Relaxed structures from a DFT study of Ir(C2H5)Cl2 adsorbed on Ir(111)

They can include metastable forms and reference structures, such as a clean host or a free molecule. Learned potentials proposed many of the starting structures, and made any amorphous part.

A slab (C2Cl2H5Ir97), relaxed in rev-vdW-DF2 with the first 64 atoms held:
106
Lattice="10.9144 0 0 -5.4572 9.4522 0 0 0 30" pbc="T T F"
Ir 1.364 0.788 6
Ir 4.093 0.788 6
Ir 6.822 0.788 6
Ir 9.55 0.788 6
Ir 0 3.151 6
Ir 2.729 3.151 6
Ir 5.457 3.151 6
Ir 8.186 3.151 6
Ir -1.364 5.514 6
Ir 1.364 5.514 6
Ir 4.093 5.514 6
Ir 6.822 5.514 6
Ir -2.729 7.877 6
Ir 0 7.877 6
Ir 2.729 7.877 6
Ir 5.457 7.877 6
Ir 0 0 8.228
Ir 2.729 0 8.228
Ir 5.457 0 8.228
Ir 8.186 0 8.228
Ir -1.364 2.363 8.228
Ir 1.364 2.363 8.228
Ir 4.093 2.363 8.228
Ir 6.822 2.363 8.228
Ir -2.729 4.726 8.228
Ir 0 4.726 8.228
Ir 2.729 4.726 8.228
Ir 5.457 4.726 8.228
Ir -4.093 7.089 8.228
Ir -1.364 7.089 8.228
Ir 1.364 7.089 8.228
Ir 4.093 7.089 8.228
Ir 0 1.575 10.456
Ir 2.729 1.575 10.456
Ir 5.457 1.575 10.456
Ir 8.186 1.575 10.456
Ir -1.364 3.938 10.456
Ir 1.364 3.938 10.456
Ir 4.093 3.938 10.456
Ir 6.822 3.938 10.456
Ir -2.729 6.301 10.456
Ir 0 6.301 10.456
Ir 2.729 6.301 10.456
Ir 5.457 6.301 10.456
Ir -4.093 8.665 10.456
Ir -1.364 8.665 10.456
Ir 1.364 8.665 10.456
Ir 4.093 8.665 10.456
Ir 1.364 0.788 12.684
Ir 4.093 0.788 12.684
Ir 6.822 0.788 12.684
Ir 9.55 0.788 12.684
Ir 0 3.151 12.684
Ir 2.729 3.151 12.684
Ir 5.457 3.151 12.684
Ir 8.186 3.151 12.684
Ir -1.364 5.514 12.684
Ir 1.364 5.514 12.684
Ir 4.093 5.514 12.684
Ir 6.822 5.514 12.684
Ir -2.729 7.877 12.684
Ir 0 7.877 12.684
Ir 2.729 7.877 12.684
Ir 5.457 7.877 12.684
Ir -1.359 2.36 14.889
Ir 1.368 2.361 14.892
Ir 4.099 2.363 14.886
Ir 6.826 2.358 14.893
Ir -2.727 4.725 14.893
Ir 0.006 4.724 14.889
Ir 2.738 4.738 14.911
Ir 5.462 4.737 14.915
Ir -1.358 7.088 14.894
Ir 1.383 7.085 14.926
Ir 4.106 7.081 14.927
Ir 6.815 7.079 14.914
Ir -2.727 9.447 14.886
Ir 0.022 9.439 14.914
Ir 2.743 9.438 14.926
Ir 5.451 9.438 14.912
Ir 0.014 1.579 17.077
Ir 2.737 1.569 17.076
Ir 5.45 1.59 17.073
Ir 8.203 1.604 17.071
Ir -1.354 3.933 17.081
Ir 1.369 3.924 17.078
Ir 4.097 3.898 17.069
Ir 6.847 3.91 17.071
Ir 2.684 6.243 17.143
Ir -2.694 6.294 17.071
Ir -0.015 6.272 17.072
Ir -4.057 8.68 17.07
Ir -1.38 8.662 17.073
Ir 1.338 8.677 17.119
Ir 4.118 8.732 17.139
Ir 5.489 6.281 17.171
Ir 3.72 7.359 19.252
Cl 1.683 8.505 19.46
Cl 5.676 6.136 19.558
H 9.593 0.339 21.149
H 5.601 8.782 21.218
C 3.725 7.65 21.326
C 4.573 8.887 21.596
H 2.698 7.768 21.698
H 4.155 6.741 21.774
H 4.64 9.056 22.686

A slab (C2Cl2H5Ir97), relaxed in rev-vdW-DF2 with the first 64 atoms held:
106
Lattice="10.9144 0 0 -5.4572 9.4522 0 0 0 30" pbc="T T F"
Ir 1.364 0.788 6
Ir 4.093 0.788 6
Ir 6.822 0.788 6
Ir 9.55 0.788 6
Ir 0 3.151 6
Ir 2.729 3.151 6
Ir 5.457 3.151 6
Ir 8.186 3.151 6
Ir -1.364 5.514 6
Ir 1.364 5.514 6
Ir 4.093 5.514 6
Ir 6.822 5.514 6
Ir -2.729 7.877 6
Ir 0 7.877 6
Ir 2.729 7.877 6
Ir 5.457 7.877 6
Ir 0 0 8.228
Ir 2.729 0 8.228
Ir 5.457 0 8.228
Ir 8.186 0 8.228
Ir -1.364 2.363 8.228
Ir 1.364 2.363 8.228
Ir 4.093 2.363 8.228
Ir 6.822 2.363 8.228
Ir -2.729 4.726 8.228
Ir 0 4.726 8.228
Ir 2.729 4.726 8.228
Ir 5.457 4.726 8.228
Ir -4.093 7.089 8.228
Ir -1.364 7.089 8.228
Ir 1.364 7.089 8.228
Ir 4.093 7.089 8.228
Ir 0 1.575 10.456
Ir 2.729 1.575 10.456
Ir 5.457 1.575 10.456
Ir 8.186 1.575 10.456
Ir -1.364 3.938 10.456
Ir 1.364 3.938 10.456
Ir 4.093 3.938 10.456
Ir 6.822 3.938 10.456
Ir -2.729 6.301 10.456
Ir 0 6.301 10.456
Ir 2.729 6.301 10.456
Ir 5.457 6.301 10.456
Ir -4.093 8.665 10.456
Ir -1.364 8.665 10.456
Ir 1.364 8.665 10.456
Ir 4.093 8.665 10.456
Ir 1.364 0.788 12.684
Ir 4.093 0.788 12.684
Ir 6.822 0.788 12.684
Ir 9.55 0.788 12.684
Ir 0 3.151 12.684
Ir 2.729 3.151 12.684
Ir 5.457 3.151 12.684
Ir 8.186 3.151 12.684
Ir -1.364 5.514 12.684
Ir 1.364 5.514 12.684
Ir 4.093 5.514 12.684
Ir 6.822 5.514 12.684
Ir -2.729 7.877 12.684
Ir 0 7.877 12.684
Ir 2.729 7.877 12.684
Ir 5.457 7.877 12.684
Ir 2.732 0.013 14.928
Ir -1.36 2.363 14.89
Ir 1.377 2.355 14.913
Ir 4.085 2.354 14.918
Ir 6.823 2.362 14.886
Ir -0.001 4.729 14.895
Ir 2.733 4.718 14.891
Ir 5.463 4.728 14.892
Ir -2.725 4.75 14.912
Ir -4.082 7.103 14.928
Ir -1.364 7.103 14.924
Ir 1.37 7.088 14.891
Ir 4.096 7.088 14.891
Ir -5.442 9.449 14.907
Ir -0.009 9.445 14.907
Ir 2.731 9.451 14.895
Ir -0.027 1.581 17.07
Ir 5.503 1.579 17.072
Ir 8.194 1.575 17.074
Ir -1.348 3.913 17.073
Ir 6.822 3.916 17.071
Ir 1.367 3.954 17.07
Ir 4.112 3.952 17.068
Ir -2.72 6.263 17.118
Ir 0.047 6.281 17.073
Ir 2.742 6.294 17.08
Ir 5.434 6.286 17.075
Ir -4.159 8.649 17.14
Ir -1.274 8.631 17.133
Ir 1.39 8.661 17.078
Ir 4.091 8.657 17.076
Ir 2.739 1.588 17.176
Ir -2.672 9.01 19.241
Cl -2.697 6.671 19.457
Cl 2.697 1.863 19.565
H -0.375 8.137 21.148
H 4.951 0.46 21.21
C -2.431 8.866 21.319
C -0.935 8.974 21.591
H -2.851 7.921 21.69
H 2.459 0.245 21.765
H -0.755 8.951 22.681

A slab (C2Cl2H5Ir97), relaxed in rev-vdW-DF2 with the first 64 atoms held:
106
Lattice="10.9144 0 0 -5.4572 9.4522 0 0 0 30" pbc="T T F"
Ir 1.364 0.788 6
Ir 4.093 0.788 6
Ir 6.822 0.788 6
Ir 9.55 0.788 6
Ir 0 3.151 6
Ir 2.729 3.151 6
Ir 5.457 3.151 6
Ir 8.186 3.151 6
Ir -1.364 5.514 6
Ir 1.364 5.514 6
Ir 4.093 5.514 6
Ir 6.822 5.514 6
Ir -2.729 7.877 6
Ir 0 7.877 6
Ir 2.729 7.877 6
Ir 5.457 7.877 6
Ir 0 0 8.228
Ir 2.729 0 8.228
Ir 5.457 0 8.228
Ir 8.186 0 8.228
Ir -1.364 2.363 8.228
Ir 1.364 2.363 8.228
Ir 4.093 2.363 8.228
Ir 6.822 2.363 8.228
Ir -2.729 4.726 8.228
Ir 0 4.726 8.228
Ir 2.729 4.726 8.228
Ir 5.457 4.726 8.228
Ir -4.093 7.089 8.228
Ir -1.364 7.089 8.228
Ir 1.364 7.089 8.228
Ir 4.093 7.089 8.228
Ir 0 1.575 10.456
Ir 2.729 1.575 10.456
Ir 5.457 1.575 10.456
Ir 8.186 1.575 10.456
Ir -1.364 3.938 10.456
Ir 1.364 3.938 10.456
Ir 4.093 3.938 10.456
Ir 6.822 3.938 10.456
Ir -2.729 6.301 10.456
Ir 0 6.301 10.456
Ir 2.729 6.301 10.456
Ir 5.457 6.301 10.456
Ir -4.093 8.665 10.456
Ir -1.364 8.665 10.456
Ir 1.364 8.665 10.456
Ir 4.093 8.665 10.456
Ir 1.364 0.788 12.684
Ir 4.093 0.788 12.684
Ir 6.822 0.788 12.684
Ir 9.55 0.788 12.684
Ir 0 3.151 12.684
Ir 2.729 3.151 12.684
Ir 5.457 3.151 12.684
Ir 8.186 3.151 12.684
Ir -1.364 5.514 12.684
Ir 1.364 5.514 12.684
Ir 4.093 5.514 12.684
Ir 6.822 5.514 12.684
Ir -2.729 7.877 12.684
Ir 0 7.877 12.684
Ir 2.729 7.877 12.684
Ir 5.457 7.877 12.684
Ir 0.007 0.004 14.887
Ir 2.737 0.002 14.893
Ir -1.354 2.379 14.923
Ir 1.37 2.378 14.902
Ir 4.099 2.362 14.891
Ir 6.831 2.364 14.889
Ir -2.706 4.718 14.921
Ir 0.011 4.728 14.91
Ir 2.727 4.732 14.933
Ir 5.462 4.726 14.896
Ir -4.082 7.086 14.89
Ir -1.347 7.08 14.903
Ir 1.372 7.074 14.932
Ir 4.084 7.077 14.915
Ir 0.007 9.45 14.891
Ir 2.737 9.451 14.893
Ir 0.032 1.549 17.071
Ir 2.744 1.563 17.076
Ir 5.478 1.569 17.079
Ir 8.192 1.556 17.078
Ir -1.377 3.919 17.121
Ir 4.145 3.906 17.075
Ir 6.818 3.929 17.079
Ir -2.724 6.322 17.07
Ir 5.504 6.298 17.067
Ir -0.023 6.361 17.15
Ir -4.079 8.661 17.073
Ir -1.352 8.668 17.075
Ir 1.374 8.701 17.074
Ir 4.12 8.685 17.065
Ir 1.43 3.876 17.15
Ir 2.761 6.306 17.176
Ir 1.006 5.336 19.26
Cl -0.996 4.14 19.455
Cl 3.039 6.427 19.569
H -0.901 6.852 21.222
C 0.785 5.462 21.342
H 0.689 7.653 21.263
C 0.113 6.797 21.644
H 0.193 4.611 21.707
H 1.794 5.395 21.777
H 0.022 6.925 22.738

A slab (C2Cl2H5Ir97), relaxed in rev-vdW-DF2 with the first 64 atoms held:
106
Lattice="10.9144 0 0 -5.4572 9.4522 0 0 0 30" pbc="T T F"
Ir 1.364 0.788 6
Ir 4.093 0.788 6
Ir 6.822 0.788 6
Ir 9.55 0.788 6
Ir 0 3.151 6
Ir 2.729 3.151 6
Ir 5.457 3.151 6
Ir 8.186 3.151 6
Ir -1.364 5.514 6
Ir 1.364 5.514 6
Ir 4.093 5.514 6
Ir 6.822 5.514 6
Ir -2.729 7.877 6
Ir 0 7.877 6
Ir 2.729 7.877 6
Ir 5.457 7.877 6
Ir 0 0 8.228
Ir 2.729 0 8.228
Ir 5.457 0 8.228
Ir 8.186 0 8.228
Ir -1.364 2.363 8.228
Ir 1.364 2.363 8.228
Ir 4.093 2.363 8.228
Ir 6.822 2.363 8.228
Ir -2.729 4.726 8.228
Ir 0 4.726 8.228
Ir 2.729 4.726 8.228
Ir 5.457 4.726 8.228
Ir -4.093 7.089 8.228
Ir -1.364 7.089 8.228
Ir 1.364 7.089 8.228
Ir 4.093 7.089 8.228
Ir 0 1.575 10.456
Ir 2.729 1.575 10.456
Ir 5.457 1.575 10.456
Ir 8.186 1.575 10.456
Ir -1.364 3.938 10.456
Ir 1.364 3.938 10.456
Ir 4.093 3.938 10.456
Ir 6.822 3.938 10.456
Ir -2.729 6.301 10.456
Ir 0 6.301 10.456
Ir 2.729 6.301 10.456
Ir 5.457 6.301 10.456
Ir -4.093 8.665 10.456
Ir -1.364 8.665 10.456
Ir 1.364 8.665 10.456
Ir 4.093 8.665 10.456
Ir 1.364 0.788 12.684
Ir 4.093 0.788 12.684
Ir 6.822 0.788 12.684
Ir 9.55 0.788 12.684
Ir 0 3.151 12.684
Ir 2.729 3.151 12.684
Ir 5.457 3.151 12.684
Ir 8.186 3.151 12.684
Ir -1.364 5.514 12.684
Ir 1.364 5.514 12.684
Ir 4.093 5.514 12.684
Ir 6.822 5.514 12.684
Ir -2.729 7.877 12.684
Ir 0 7.877 12.684
Ir 2.729 7.877 12.684
Ir 5.457 7.877 12.684
Ir -1.358 2.363 14.887
Ir 1.369 2.358 14.893
Ir 4.098 2.36 14.889
Ir 6.825 2.361 14.892
Ir -2.72 4.738 14.911
Ir 0.005 4.737 14.915
Ir 2.73 4.725 14.893
Ir 5.463 4.724 14.889
Ir -4.074 7.085 14.926
Ir -1.352 7.081 14.927
Ir 1.358 7.079 14.914
Ir 4.099 7.088 14.894
Ir -5.435 9.439 14.914
Ir -2.714 9.438 14.926
Ir -0.006 9.438 14.912
Ir 2.731 9.447 14.887
Ir -0.007 1.59 17.073
Ir 2.746 1.604 17.071
Ir 5.472 1.58 17.077
Ir 8.194 1.57 17.076
Ir -1.36 3.898 17.069
Ir 1.39 3.91 17.071
Ir 4.104 3.933 17.081
Ir 6.827 3.925 17.078
Ir -2.773 6.243 17.143
Ir 2.764 6.294 17.071
Ir 5.443 6.272 17.072
Ir -4.119 8.677 17.119
Ir -1.339 8.733 17.137
Ir 1.401 8.68 17.07
Ir 4.077 8.662 17.074
Ir 0.032 6.281 17.171
Ir -1.732 7.363 19.25
Cl -3.771 8.505 19.461
Cl 0.222 6.136 19.559
H 4.153 0.366 21.102
H 0.164 8.811 21.17
C -1.71 7.679 21.321
C -0.859 8.922 21.559
H -2.732 7.803 21.702
H -1.273 6.779 21.78
H -0.779 9.11 22.645

A slab (C2Cl2H5Ir97), relaxed in rev-vdW-DF2 with the first 64 atoms held:
106
Lattice="10.9144 0 0 -5.4572 9.4522 0 0 0 30" pbc="T T F"
Ir 1.364 0.788 6
Ir 4.093 0.788 6
Ir 6.822 0.788 6
Ir 9.55 0.788 6
Ir 0 3.151 6
Ir 2.729 3.151 6
Ir 5.457 3.151 6
Ir 8.186 3.151 6
Ir -1.364 5.514 6
Ir 1.364 5.514 6
Ir 4.093 5.514 6
Ir 6.822 5.514 6
Ir -2.729 7.877 6
Ir 0 7.877 6
Ir 2.729 7.877 6
Ir 5.457 7.877 6
Ir 0 0 8.228
Ir 2.729 0 8.228
Ir 5.457 0 8.228
Ir 8.186 0 8.228
Ir -1.364 2.363 8.228
Ir 1.364 2.363 8.228
Ir 4.093 2.363 8.228
Ir 6.822 2.363 8.228
Ir -2.729 4.726 8.228
Ir 0 4.726 8.228
Ir 2.729 4.726 8.228
Ir 5.457 4.726 8.228
Ir -4.093 7.089 8.228
Ir -1.364 7.089 8.228
Ir 1.364 7.089 8.228
Ir 4.093 7.089 8.228
Ir 0 1.575 10.456
Ir 2.729 1.575 10.456
Ir 5.457 1.575 10.456
Ir 8.186 1.575 10.456
Ir -1.364 3.938 10.456
Ir 1.364 3.938 10.456
Ir 4.093 3.938 10.456
Ir 6.822 3.938 10.456
Ir -2.729 6.301 10.456
Ir 0 6.301 10.456
Ir 2.729 6.301 10.456
Ir 5.457 6.301 10.456
Ir -4.093 8.665 10.456
Ir -1.364 8.665 10.456
Ir 1.364 8.665 10.456
Ir 4.093 8.665 10.456
Ir 1.364 0.788 12.684
Ir 4.093 0.788 12.684
Ir 6.822 0.788 12.684
Ir 9.55 0.788 12.684
Ir 0 3.151 12.684
Ir 2.729 3.151 12.684
Ir 5.457 3.151 12.684
Ir 8.186 3.151 12.684
Ir -1.364 5.514 12.684
Ir 1.364 5.514 12.684
Ir 4.093 5.514 12.684
Ir 6.822 5.514 12.684
Ir -2.729 7.877 12.684
Ir 0 7.877 12.684
Ir 2.729 7.877 12.684
Ir 5.457 7.877 12.684
Ir 2.73 0.001 14.885
Ir 5.465 0.002 14.887
Ir 1.364 2.362 14.894
Ir 4.098 2.387 14.914
Ir 6.826 2.364 14.9
Ir 9.552 2.353 14.895
Ir -2.723 4.721 14.889
Ir 0.005 4.72 14.893
Ir 2.743 4.741 14.93
Ir 5.457 4.737 14.927
Ir -1.363 7.089 14.89
Ir 1.38 7.094 14.895
Ir 4.097 7.09 14.893
Ir 6.812 7.089 14.894
Ir 2.756 9.442 14.93
Ir 5.44 9.44 14.928
Ir 0.045 1.569 17.098
Ir 2.731 1.556 17.069
Ir 5.474 1.551 17.073
Ir 8.167 1.569 17.111
Ir 1.359 3.935 17.07
Ir 4.105 3.91 17.141
Ir 6.852 3.933 17.071
Ir -1.352 3.969 17.111
Ir -2.709 6.302 17.072
Ir 0.001 6.296 17.069
Ir 2.66 6.296 17.123
Ir 5.55 6.278 17.13
Ir -4.043 8.669 17.07
Ir -1.354 8.664 17.072
Ir 1.335 8.675 17.068
Ir 4.112 8.66 17.273
H 9.53 2.383 18.114
Ir 4.085 6.733 19.139
C 4.105 8.758 19.353
Cl 4.104 4.251 19.484
H 3.135 9.126 19.724
H -4.677 8.966 19.794
H -0.181 1.007 19.974
C 5.259 9.362 20.109
H 5.131 9.163 21.187
Cl 3.849 6.689 21.42
